Relaxed crystal structures

BaSrAg (Pbca), relaxed in r2SCAN:
{"group": "Pbca", "cell": {"a": 7.943, "b": 15.347, "c": 8.429}, "sites": [["Ba", "8c", 0.1758, 0.2004, 0.1051], ["Sr", "8c", 0.0039, 0.5355, 0.7671], ["Ag", "8c", 0.2271, 0.5952, 0.4573]]}

Sr3Ag3Cd2 (Cmcm), relaxed in r2SCAN:
{"group": "Cmcm", "cell": {"a": 4.815, "b": 11.824, "c": 16.064}, "sites": [["Sr", "4c", 0, 0.1272, 0.25], ["Sr", "8f", 0, 0.4123, 0.1063], ["Ag", "4c", 0, 0.831, 0.25], ["Ag", "8f", 0, 0.1097, 0.0376], ["Cd", "8f", 0, 0.291, 0.5946]]}

Sr3CaAg4 (Pm), relaxed in r2SCAN:
{"group": "Pm", "cell": {"a": 6.281, "b": 4.728, "c": 24.538, "beta": 90.18}, "sites": [["Sr", "1a", 0, 0, 0], ["Sr", "1a", -0.0013, 0, 0.6598], ["Sr", "1a", 0.233, 0, 0.4951], ["Sr", "1a", 0.4744, 0, 0.327], ["Sr", "1a", 0.7514, 0, 0.8318], ["Sr", "1b", 0.2545, 0.5, 0.8791], ["Sr", "1b", 0.4922, 0.5, 0.7079], ["Sr", "1b", 0.7283, 0.5, 0.2057], ["Sr", "1b", 0.9754, 0.5, 0.3739], ["Ca", "1a", 0.2249, 0, 0.1596], ["Ca", "1b", 0.5036, 0.5, 0.0462], ["Ca", "1b", 0.7278, 0.5, 0.5409], ["Ag", "1a", 0.2421, 0, 0.7813], ["Ag", "1a", 0.4974, 0, 0.6097], ["Ag", "1a", 0.5058, 0, 0.9545], ["Ag", "1a", 0.7261, 0, 0.4497], ["Ag", "1a", 0.7324, 0, 0.1127], ["Ag", "1a", 0.9867, 0, 0.2758], ["Ag", "1b", -0.0037, 0.5, 0.0931], ["Ag", "1b", 0.0017, 0.5, 0.7583], ["Ag", "1b", 0.2227, 0.5, 0.2513], ["Ag", "1b", 0.246, 0.5, 0.5881], ["Ag", "1b", 0.489, 0.5, 0.425], ["Ag", "1b", 0.7421, 0.5, 0.9299]]}

Ba8SrAg6 (R-3), relaxed in r2SCAN:
{"group": "R-3", "cell": {"a": 10.489, "c": 19.381}, "sites": [["Sr", "3a", 0, 0, 0], ["Ba", "6c", 0, 0, 0.2053], ["Ba", "18f", 0.0265, 0.2649, 0.5943], ["Ag", "18f", 0.0317, 0.5964, 0.5624]]}

Sr8CaAg6 (R-3), relaxed in r2SCAN:
{"group": "R-3", "cell": {"a": 9.957, "c": 18.478}, "sites": [["Ca", "3a", 0, 0, 0], ["Sr", "6c", 0, 0, 0.2047], ["Sr", "18f", 0.0223, 0.2634, 0.5946], ["Ag", "18f", 0.0296, 0.6002, 0.5635]]}

Sr5Ag2 (C2/c), relaxed in r2SCAN:
{"group": "C2/c", "cell": {"a": 18.607, "b": 7.501, "c": 8.383, "beta": 97.6}, "sites": [["Sr", "4e", 0, 0.0754, 0.25], ["Sr", "8f", 0.0931, 0.4005, 0.9191], ["Sr", "8f", 0.216, 0.0812, 0.3138], ["Ag", "8f", 0.11, 0.2025, 0.5807]]}

BaSr2Ag (Pnma), relaxed in r2SCAN:
{"group": "Pnma", "cell": {"a": 8.585, "b": 11.289, "c": 7.515}, "sites": [["Ba", "4c", 0.036, 0.25, 0.1415], ["Sr", "8d", 0.173, 0.0682, 0.6633], ["Ag", "4c", 0.3819, 0.25, 0.9271]]}
